Relaxed structures: amorphous Zn38Ge30W20Ga12 oxide

A learned potential made each cell by melting and quenching, and DFT then relaxed it at 0 K.

A cell of the glass, with its volume free (Ga4Ge11O63W7Zn14), relaxed in r2SCAN+rVV10:
99
Lattice="11.073 0 0 0 11.073 0 0 0 11.073" pbc="T T T"
Ga 4.106 2.088 0.002
O 3.994 6.113 0.128
Ge 3.749 7.866 0.128
O 5.207 8.758 0.07
Zn 1.079 3.914 0.205
O 0.198 10.856 0.211
O 6.851 5.829 0.467
O 3.083 0.362 0.591
O 2.918 3.249 0.734
Zn 6.777 7.917 0.744
Zn 6.977 1.372 0.786
O 8.7 0.515 0.93
Ga 10.039 7.093 1.078
O 7.684 3.173 1.185
O 0.016 2.414 1.315
W 10.398 0.739 1.403
O 9.605 5.288 1.385
O 0.56 7.85 1.351
O 5.181 1.521 1.511
W 7.853 4.864 1.6
Zn 3.366 5.052 1.647
O 8.538 7.888 1.813
O 1.472 4.834 2.049
O 3.198 8.093 1.971
Ge 3.881 0.477 2.159
Zn 1.779 2.845 2.376
O 5.972 7.775 2.602
Ge 1.498 8.012 2.776
O 4.777 10.352 2.995
O 10.838 11.07 2.963
Ge 4.555 8.636 3.104
O 2.748 1.304 3.238
O 4.562 4.97 3.154
O 7.414 5.196 3.298
O 7.818 10.151 3.344
O 8.959 1.83 3.507
Ge 8.563 8.557 3.477
O 1.73 9.543 3.653
O 10.294 8.626 3.801
Zn 1.028 5.149 3.929
O 1.647 6.949 4.125
Zn 6.008 6.617 4.172
Ge 8.415 0.41 4.325
O 1.133 3.014 4.268
Zn 10.152 3.055 4.372
O 10.282 4.929 4.381
Ge 0.179 10.05 4.532
Ge 4.556 4.223 4.704
O 7.832 7.516 4.699
O 4.271 8.084 4.698
O 6.004 3.064 4.822
Zn 8.814 5.889 4.805
Ge 2.165 1.781 5.02
O 3.803 2.593 5.253
O 1.01 0.479 5.351
O 2.927 4.926 5.444
Zn 2.461 8.346 5.445
O 9.666 10.762 5.352
O 7.065 0.721 5.452
O 5.393 5.501 5.727
O 4.283 0.312 5.847
W 5.494 1.578 5.877
O 0.659 9.124 6.051
O 10.128 2.767 6.383
O 8.12 4.876 6.416
Zn 10.592 0.94 6.666
O 1.917 2.211 6.908
W 2.85 5.685 7.11
O 3.063 7.424 7.077
Ga 6.508 5.438 7.173
Ge 9.135 3.787 7.372
O 5.673 2.178 7.57
O 1.155 5.45 7.615
O 9.134 8.136 7.583
Ga 10.72 9.222 7.575
O 6.37 7.202 7.761
O 7.096 10.141 7.858
O 10.033 10.865 8.121
O 8.279 2.569 8.319
O 3.952 5.013 8.323
W 7.52 8.491 8.314
O 9.872 4.935 8.498
O 0.508 7.865 8.518
W 1.968 1.651 8.626
Zn 8.35 0.439 8.773
O 6.616 4.569 8.766
O 1.568 11.008 8.777
Ge 6.577 2.745 9.083
W 11.018 6.263 9.132
O 3.617 1.742 9.274
O 0.903 2.651 9.628
O 6.974 1.18 9.891
Zn 5.184 5.128 10.084
O 7.706 8.493 10.056
O 1.087 5.577 10.272
O 9.842 6.943 10.324
O 2.445 8.456 10.289
O 5.455 3.211 10.423
Zn 1.912 10.194 10.627

A cell of the glass, with its volume free (Ga4Ge11O62W7Zn13), relaxed in r2SCAN+rVV10:
97
Lattice="10.9461 0 0 0 10.9461 0 0 0 10.9461" pbc="T T T"
O 6.244 8.877 0.081
O 2.775 2.15 0.165
O 9.886 5.321 0.231
O 4.278 10.722 0.16
Ge 4.557 6.096 0.307
Ge 7.844 9.558 0.292
Zn 2.332 0.111 0.586
O 7.448 0.324 0.672
Zn 0.429 2.421 0.705
W 0.582 5.669 0.866
O 0.531 0.576 1.091
O 0.106 7.442 1.125
W 4.802 9.382 1.253
O 9.309 2.749 1.429
O 4.417 7.567 1.38
O 4.307 4.96 1.662
O 8.618 8.881 1.676
O 0.704 4.088 1.808
Zn 1.587 8.336 2.064
O 3.06 9.656 2.133
Zn 8.036 1.545 2.184
O 1.977 6.321 2.316
Zn 9.344 7.218 2.311
O 5.803 9.92 2.611
Ga 10.863 0.213 2.779
Zn 9.838 3.975 2.814
O 8.701 5.52 2.92
Ge 3.22 5.275 3.016
O 9.124 0.307 3.311
O 6.478 1.704 3.275
Zn 7.87 9.584 3.338
O 0.744 9.587 3.37
O 1.278 1.275 3.637
O 2.803 3.712 3.646
O 10.697 7.234 3.768
Zn 2.442 10.604 3.811
O 6.587 4.455 4.119
O 7.82 7.667 4.207
O 3.891 6.154 4.434
Zn 5.519 0.319 4.497
Ge 1.539 2.799 4.508
O 10.888 3.597 4.452
Ge 7.781 5.811 4.467
Ge 6.715 2.802 4.641
O 7.074 10.191 5.02
W 0.137 8.35 5.079
O 3.776 10.732 5.114
O 8.371 2.397 5.244
Zn 8.715 0.387 5.391
O 9.966 9.68 5.352
O 1.913 8.573 5.461
O 5.593 1.994 5.716
O 6.461 6.431 5.709
Ga 6.812 8.435 5.704
Ga 9.621 3.655 5.847
O 8.794 5.244 5.791
O 4.935 8.26 6.031
O 2.132 2.477 6.075
W 4.671 6.157 6.121
Ga 3.464 9.303 6.23
O 10.6 7.192 6.428
Zn 3.948 2.565 6.489
O 4.615 4.459 6.501
O 8.947 0.311 7.34
O 10.564 2.936 7.251
O 3.328 6.72 7.263
O 7.526 8.641 7.378
O 2.732 9.625 7.897
O 2.128 4.549 8.147
O 5.91 6.265 8.087
Ge 10.39 7.111 8.193
Ge 7.984 10.077 8.182
O 10.521 8.952 8.291
Ge 0.482 3.982 8.407
O 10.369 5.356 8.369
Zn 10.067 1.415 8.507
O 3.948 2.131 8.473
O 6.549 0.051 8.822
Ge 2.555 6.173 8.825
O 1.211 7.359 8.774
O 0.705 0.314 8.873
W 1.228 9.571 8.906
O 8.722 7.07 9.075
O 7.698 4.422 9.224
W 7.184 6.084 9.267
O 8.549 1.972 9.654
O 0.073 3.013 9.817
O 8.746 9.747 9.782
O 3.731 6.92 9.919
Ge 7.103 1.151 10.055
W 4.149 2.7 10.106
O 4.318 4.47 10.07
O 1.709 5.435 10.478
Zn 9.077 3.611 10.575
O 1.705 9.355 10.605
O 5.828 2.215 10.668
O 6.34 6.171 10.904

A cell of the glass, with its volume free (Ga4Ge10O64W8Zn14), relaxed in r2SCAN+rVV10:
100
Lattice="11.1164 0 0 0 11.1164 0 0 0 11.1164" pbc="T T T"
Zn 4.026 1.108 0.091
O 5.58 11.036 0.193
Ga 7.615 2.722 0.416
O 1.48 4.007 0.725
O 0.319 10.472 0.656
Ge 2.23 5.587 0.9
Ge 10.392 0.96 1.043
O 9.551 2.727 1.149
O 1.279 7.065 1.079
O 6.807 8.852 1.246
O 10.001 5.638 1.264
O 9.673 8.39 1.289
O 6.183 5.831 1.475
O 9.005 0.188 1.696
O 3.698 2.116 1.715
Ge 10.773 7.156 1.708
Zn 6.902 10.856 1.794
O 6.897 1.898 1.887
Ge 10.002 4.122 2.14
O 0.533 1.42 2.249
O 3.205 5.183 2.276
Ga 8.207 8.493 2.412
Zn 2.208 3.277 2.46
Ge 5.229 1.955 2.566
Zn 5.056 5.155 2.849
O 5.333 0.249 3.034
O 0.339 4.095 3.086
O 2.339 10.688 3.156
O 8.328 6.887 3.347
O 8.678 4.247 3.36
O 0.091 7.549 3.427
O 7.809 9.891 3.491
O 5.406 3.328 3.648
Zn 8.983 0.299 3.719
Zn 4.041 10 3.776
W 1.219 0.713 3.916
O 2.873 8.247 4.085
O 5.546 8.716 4.096
O 1.912 2.355 4.296
O 10.75 0.064 4.406
Zn 7.137 2.877 4.442
O 5.209 6.069 4.627
W 8.538 5.681 4.694
W 1.425 7.482 4.669
Zn 6.494 10.866 4.83
O 7.761 1.206 4.876
Zn 0.589 4.23 4.933
O 1.85 5.8 4.94
O 10.185 5.768 5.257
W 5.827 7.541 5.393
O 4.621 10.893 5.487
O 7.67 4.32 5.634
O 1.838 0.07 5.831
O 7.542 6.883 5.813
O 0.918 8.394 6.164
O 7.177 9.423 6.174
Ge 3.489 0.586 6.503
O 0.518 3.538 6.676
O 3.6 2.262 6.757
O 4.838 7.898 6.811
Ga 1.6 9.751 7.245
Zn 2.425 3.611 7.257
O 2.21 5.562 7.529
Zn 7.849 3.98 7.554
W 7.849 9.76 7.799
O 9.08 11.07 7.786
O 6.133 3.368 7.912
O 9.293 5.265 7.914
O 3.222 10.536 7.86
Ge 10.577 4.052 7.999
O 9.393 2.726 8.063
O 8.636 8.217 8.106
O 6.157 10.663 8.155
O 2.435 8.129 8.372
Zn 4.358 9.029 8.428
O 0.561 10.297 8.696
W 1.781 6.557 8.925
Ga 9.349 1.252 9.107
O 3.299 3.595 9.175
Zn 9.253 6.724 9.186
O 0.081 6.983 9.238
O 0.569 4.348 9.291
O 4.951 1.487 9.363
W 5.087 3.451 9.366
O 5.577 5.249 9.713
Ge 6.302 0.329 9.772
O 5.282 8.259 9.846
O 7.638 9.867 9.867
O 7.737 1.43 10.064
Zn 1.574 3.032 10.218
W 1.343 10.715 10.314
O 2.222 1.221 10.406
O 10.688 1.257 10.361
O 2.798 6.052 10.372
O 7.717 6.979 10.447
O 2.641 9.63 10.593
Ge 6.748 8.502 10.664
O 8.037 4.333 10.768
Ge 6.775 5.522 11.026
O 5.674 3.138 11.079

A cell of the glass, with its volume free (Ga4Ge11O63W7Zn14), relaxed in r2SCAN+rVV10:
99
Lattice="10.7374 0 0 0 10.7374 0 0 0 10.7374" pbc="T T T"
O 9.059 0.668 0.429
Ga 4.873 6.586 0.486
O 7.612 3.173 0.592
O 5.571 8.261 0.603
O 10.552 4.869 0.897
Zn 5.735 3.624 0.972
Zn 9.658 6.91 1.149
O 0.868 7.36 1.081
Ge 10.262 10.185 1.098
O 6.253 5.562 1.237
O 3.855 1.004 1.37
Ge 8.296 1.881 1.532
Zn 1.953 1.495 1.64
O 3.44 6.507 1.621
O 9.321 8.871 1.735
O 2.809 9.146 1.881
O 4.206 3.946 2.086
O 0.495 0.207 2.333
O 6.871 1.211 2.282
W 2.142 7.569 2.338
Zn 0.026 3.86 2.511
O 9.49 2.379 2.676
O 8.546 6.593 2.695
Zn 4.123 10.383 2.784
O 1.761 2.948 2.901
W 6.956 5.806 2.986
O 7.085 4.047 3.321
O 1.767 5.462 3.379
O 5.693 6.946 3.513
W 3.298 3.9 3.581
Zn 9.433 8.554 3.626
O 0.713 7.916 3.689
Ge 7.01 0.488 3.896
Zn 10.261 1 3.866
O 2.624 0.246 4.133
O 3.095 7.829 4.149
O 5.501 10.397 4.096
O 8.644 10.586 4.056
O 10.049 4.428 4.298
O 4.172 2.51 4.363
O 4.105 5.19 4.569
Ge 0.748 5.194 4.839
Zn 8.251 3.889 5.005
O 7.45 5.772 5.035
O 6.945 1.853 5.101
Ga 4.499 6.941 5.167
Ge 1.727 7.811 5.373
O 8.804 8.261 5.414
O 0.472 1.29 5.537
O 1.907 3.961 5.461
W 2.082 0.233 5.791
O 5.924 8.102 5.754
O 0.952 9.382 5.83
Ga 4.994 1.93 5.917
O 0.634 6.508 5.957
Ge 7.471 7.262 5.955
O 3.104 7.351 6.516
O 3.415 10.039 6.517
O 3.064 1.811 6.607
Zn 9.792 9.486 6.584
O 8.632 2.969 6.658
Zn 5.288 9.587 6.773
O 5.296 5.912 6.916
O 5.914 0.643 6.968
Ge 7.53 1.558 6.951
Ge 2.269 3.344 7.075
O 5.595 3.279 7.063
Zn 10.289 2.018 7.179
O 8.904 0.351 7.293
O 7.672 6.908 7.653
O 1.088 0.31 7.87
O 0.833 3.221 8.003
O 3.346 4.269 8.034
O 10.113 8.355 8.123
W 5.179 4.713 8.164
Zn 3.577 7.492 8.379
O 5.13 8.714 8.521
O 7.436 1.833 8.751
Ge 8.669 7.697 8.827
O 6.795 4.717 9.037
O 1.126 5.781 9.264
O 2.261 8.67 9.261
Zn 8.342 0.244 9.359
O 3.514 0.358 9.358
W 1.769 10.478 9.415
Ga 7.95 3.412 9.507
O 4.471 6.033 9.51
O 7.734 9.112 9.492
O 9.746 3.318 9.552
Zn 0.596 7.604 9.616
Ge 5.971 9.184 9.949
W 0.534 4.282 10.043
O 4.965 2.841 10.112
O 9.225 6.642 10.06
O 0.202 9.552 10.332
O 6.02 0.145 10.405
Ge 4.592 1.203 10.515
O 1.286 0.965 10.616
O 1.887 3.406 10.674

A cell of the glass, with its volume free (Ga6Ge11O65W7Zn13), relaxed in r2SCAN+rVV10:
102
Lattice="11.212 0 0 0 11.212 0 0 0 11.212" pbc="T T T"
O 5.333 9.498 0.08
O 10.346 7.822 0.443
O 7.419 0.448 0.474
Zn 8.113 2.276 0.495
Ge 3.066 3.768 0.607
Ge 3.692 9.973 0.631
O 2.275 2.195 0.677
O 2.126 9.153 0.692
W 7.16 9.987 0.955
Zn 0.867 8.002 1.553
Zn 0.718 2.15 1.793
O 10.061 2.546 1.773
O 7.641 3.548 1.929
Ge 9.316 7.993 1.857
O 8.698 9.678 1.964
O 3.87 11.046 1.975
O 3.479 4.477 2.125
O 7.803 7.123 2.138
O 1.926 6.6 2.248
O 9.909 5.351 2.284
O 6.078 9.844 2.476
W 9.182 3.851 2.791
O 10.681 7.99 2.947
O 6.547 1.307 2.97
O 1.126 3.712 3.043
W 2.084 5.209 3.316
W 5.316 0.195 3.359
O 1.024 1.047 3.352
Ge 7.512 6.614 3.813
O 3.959 1.437 3.856
O 7.937 4.95 4.179
Ge 2.43 0.681 4.257
O 5.931 7.001 4.379
O 9.708 3.312 4.514
O 0.727 5.8 4.527
O 2.871 10.193 4.568
Zn 0.084 2.227 4.722
O 3.27 5.37 4.728
Ga 10.699 7.214 4.661
O 8.733 7.587 4.696
O 0.789 8.54 4.976
O 5.727 10.758 4.966
O 10.591 0.472 5.299
Ga 4.829 6.099 5.532
O 3.967 8.026 5.628
O 5.538 4.255 5.685
W 2.309 8.867 5.812
O 2.163 1.192 5.928
Zn 7.426 4.346 6.081
Zn 5.485 9.147 6.059
O 0.598 3.524 6.22
Zn 10.158 4.507 6.208
Zn 1.849 5.156 6.339
O 10.138 6.504 6.387
O 7.289 8.877 6.527
O 9.849 9.291 6.526
O 8.165 0.502 6.56
O 4.921 1.656 6.669
W 9.801 11.074 6.748
O 7.434 6.222 6.831
O 1.903 7.159 6.825
W 8.529 7.61 6.801
Ge 4.673 3.384 6.964
Ga 3.455 0.488 7.116
O 2.982 3.727 7.166
O 1.952 9.866 7.212
Zn 6.373 0.523 7.27
O 8.765 3.81 7.396
O 4.533 5.994 7.37
O 4.575 10.32 7.433
Ga 1.459 2.43 7.464
O 11.052 1.15 7.671
O 5.788 3.511 8.333
O 2.652 1.389 8.457
O 1.22 5.45 8.514
Ge 1.758 7.133 8.569
O 8.849 7.844 8.605
O 5.757 8.335 8.712
Ge 4.831 6.9 8.813
O 9.619 10.797 8.782
O 6.612 10.973 9.026
Zn 8.029 9.671 9.146
Ga 8.846 3.763 9.207
O 0.649 2.842 9.264
O 0.55 8.11 9.339
Ga 5.069 9.978 9.274
Ge 10.573 1.023 9.405
O 3.238 7.457 9.428
Ge 0.61 4.471 9.848
Ge 5.755 4.159 9.946
O 10.13 5.051 9.927
Zn 10.043 7.129 9.918
O 9.369 2.141 10.049
O 5.498 5.873 10.075
Zn 1.215 9.692 10.196
O 3.399 10.622 10.178
Zn 2.379 1.188 10.28
O 7.407 3.77 10.406
O 0.544 0.268 10.466
O 4.46 3.356 10.827
O 7.769 8.87 10.907
O 1.742 4.802 11.148

A cell of the glass, with its volume free (Ga4Ge11O63W7Zn14), relaxed in r2SCAN+rVV10:
99
Lattice="11.0126 0 0 0 11.0126 0 0 0 11.0126" pbc="T T T"
O 8.675 5.685 0.294
O 5.966 0.344 0.74
O 10.334 8.125 0.745
O 4.142 7.671 0.826
O 7.173 8.904 0.838
Zn 4.052 0.685 0.986
O 6.679 3.481 1.001
O 8.955 10.712 0.967
O 9.827 2.661 1.103
Ge 6.006 7.62 1.125
Zn 10.551 0.717 1.333
Zn 0.163 4.09 1.467
Ge 7.325 10.765 1.675
O 1.821 7.554 1.829
Ga 8.163 2.888 1.891
O 3.017 10.233 1.991
O 10.593 5.78 2.198
Ga 8.582 5.95 2.16
W 0.069 7.617 2.247
Ge 3.355 8.528 2.227
Zn 5.98 4.681 2.33
O 3.992 4.879 2.264
O 6.751 6.474 2.262
O 5.256 8.64 2.634
O 7.715 1.287 2.66
O 3.64 1.906 2.705
O 1.52 3.73 2.795
O 0.647 0.986 2.967
O 8.228 4.381 3.061
W 3.219 3.596 3.251
O 9.156 7.438 3.298
O 0.17 9.094 3.254
Zn 2.491 0.409 3.408
O 7.366 10.048 3.449
O 5.448 3.704 3.995
O 3.265 8.152 3.966
Ge 6.145 8.949 4.127
Ge 10.761 1.394 4.433
O 9.362 2.403 4.402
Ga 7.948 0.791 4.491
O 9.663 0.028 4.682
O 0.809 6.908 4.765
Zn 8.899 4.119 4.948
O 6.855 7.521 4.918
O 6.225 1.312 4.974
Ge 8.592 7.409 4.991
Zn 10.564 9.459 5.045
O 3.084 3.756 5.055
O 3.332 0.36 5.2
Ge 2.153 7.995 5.258
O 5.367 9.715 5.435
O 9.271 5.89 5.626
O 0.957 1.547 5.707
W 5.678 3.442 5.77
O 1.338 9.489 5.821
Ge 4.995 0.41 5.896
O 0.226 4.227 5.893
O 7.413 3.481 6.089
Ge 0.05 5.907 6.082
O 9.354 8.485 6.123
Ga 1.971 0.137 6.426
Zn 1.783 3.276 6.465
O 5.194 4.98 6.549
O 4.691 2.168 6.641
O 3.002 7.437 6.636
O 7.936 0.271 6.729
Zn 4.379 6.344 7.411
O 0.425 6.746 7.553
O 4.797 10.797 7.595
O 10.477 0.103 7.8
Zn 10.101 8.071 8.065
O 2.132 0.371 8.196
W 8.655 0.053 8.322
O 2.267 3.448 8.326
Zn 2.059 7.768 8.386
O 8.714 6.728 8.552
O 7.109 4.413 9.036
O 3.78 7.137 9.012
O 9.891 4.162 9.146
O 0.81 8.994 9.088
O 9.161 9.397 9.078
Ge 0.746 10.744 9.062
O 6.988 10.407 9.25
W 5.313 0.106 9.31
O 8.69 1.551 9.265
O 5.494 1.84 9.376
W 8.564 5.27 9.538
O 4.386 4.499 9.824
Zn 10.283 2.47 10.117
W 2.597 3.679 10.074
Zn 5.973 3.457 10.287
O 4.005 10.456 10.297
O 0.28 0.693 10.452
Ge 4.114 6.228 10.492
O 5.893 6.472 10.74
O 0.902 3.596 10.761
O 3.274 2.275 10.933
O 2.501 5.488 10.864
Zn 8.862 9.077 10.91
